Relaxed surfaces of PrUTe6 (Amm2)

Miller indices refer to the conventional cell with roughly a = 4.4 Å, b = 4.4 Å, c = 26.0 Å. A slab's termination, or an adsorbate's site, needn't be the most stable one. Unless it was free, the lattice is the bulk crystal's, which may come from another functional.

A (001) slab (4 Pr, 24 Te and 4 U atoms, net moment 10.5 μB), relaxed in r2SCAN+D4 with the first 16 atoms held:
32
Lattice="4.3816 0 0 0 17.5251 0 0 0 24.8961" pbc="T T F"
Pr 0 0 10.345
Pr 0 4.381 10.345
Pr 0 8.762 10.345
Pr 0 13.144 10.345
Te 2.191 2.19 11.354
Te 2.191 6.572 11.354
Te 2.191 10.953 11.354
Te 2.191 15.334 11.354
Te 0 0 13.698
Te 0 4.381 13.698
Te 0 8.762 13.698
Te 0 13.143 13.698
U 2.191 2.19 14.622
U 2.191 6.572 14.622
U 2.191 10.953 14.622
U 2.191 15.334 14.622
Te 2.191 0 7.785
Te 0 2.191 7.784
Te 2.191 4.381 7.785
Te 0 6.572 7.784
Te 2.191 8.762 7.785
Te 0 10.953 7.784
Te 2.191 13.144 7.785
Te 0 15.334 7.784
Te 2.191 0 17.096
Te 0 2.19 17.097
Te 2.191 4.381 17.096
Te 0 6.572 17.097
Te 2.191 8.762 17.096
Te 0 10.953 17.097
Te 2.191 13.143 17.096
Te 0 15.334 17.097
